Relaxed point defects in Ca5Al5Bi (P-6m2)

Each is one defect in a periodic cell, named by the atoms that it adds and removes. Nearby atoms may have rearranged, and its site needn't be the most stable one. Unless it was free, the lattice is the bulk crystal's, which may come from another functional.

One Al vacancy (Al29Bi6Ca30), relaxed in r2SCAN:
65
Lattice="-8.3825 -4.8397 0 8.3825 -4.8397 0 0 0 20.8677" pbc="T T T"
Ca -2.794 -4.84 0.018
Ca 2.794 -4.84 0.018
Ca 0 0 0
Bi 0 -6.529 0.102
Bi -2.728 -1.575 0.102
Bi 2.728 -1.575 0.102
Ca 0 -3.304 2.166
Ca -5.521 -3.188 2.166
Ca 5.521 -3.188 2.166
Al -2.794 -4.84 3.1
Al 2.794 -4.84 3.1
Ca 0 -6.443 3.467
Ca -2.803 -1.618 3.467
Ca 2.803 -1.618 3.467
Al -6.967 -4.022 5.061
Al 6.967 -4.022 5.061
Al 0 -1.635 5.061
Al -2.794 -6.5 5.222
Al 2.794 -6.5 5.222
Al -4.232 -4.01 5.222
Al -1.357 -4.009 5.222
Al 1.357 -4.009 5.222
Al 4.232 -4.01 5.222
Ca 0 -6.483 6.977
Ca -2.768 -1.598 6.977
Ca 2.768 -1.598 6.977
Al 0 0 7.214
Al -2.794 -4.84 7.354
Al 2.794 -4.84 7.354
Ca 0 -3.256 8.255
Ca -5.563 -3.212 8.255
Ca 5.563 -3.212 8.255
Bi 0 -6.471 10.443
Ca -2.794 -4.84 10.427
Ca 2.794 -4.84 10.427
Bi -2.778 -1.604 10.443
Bi 2.778 -1.604 10.443
Ca 0 0 10.382
Ca -5.599 -3.233 12.572
Ca 0 -3.214 12.572
Ca 5.599 -3.233 12.572
Al -2.794 -4.84 13.527
Al 2.794 -4.84 13.527
Al 0 0 13.52
Ca 0 -6.447 13.881
Ca -2.799 -1.616 13.881
Ca 2.799 -1.616 13.881
Al -2.795 -6.496 15.663
Al 2.795 -6.496 15.663
Al -6.944 -4.009 15.657
Al -4.228 -4.011 15.663
Al -1.36 -4.012 15.663
Al 1.36 -4.012 15.663
Al 4.228 -4.011 15.663
Al 6.944 -4.009 15.657
Al 0 -1.661 15.657
Ca 0 -6.448 17.458
Ca -2.799 -1.616 17.458
Ca 2.799 -1.616 17.458
Al -2.794 -4.84 17.808
Al 2.794 -4.84 17.808
Al 0 0 17.79
Ca -5.611 -3.24 18.701
Ca 0 -3.2 18.701
Ca 5.611 -3.24 18.701
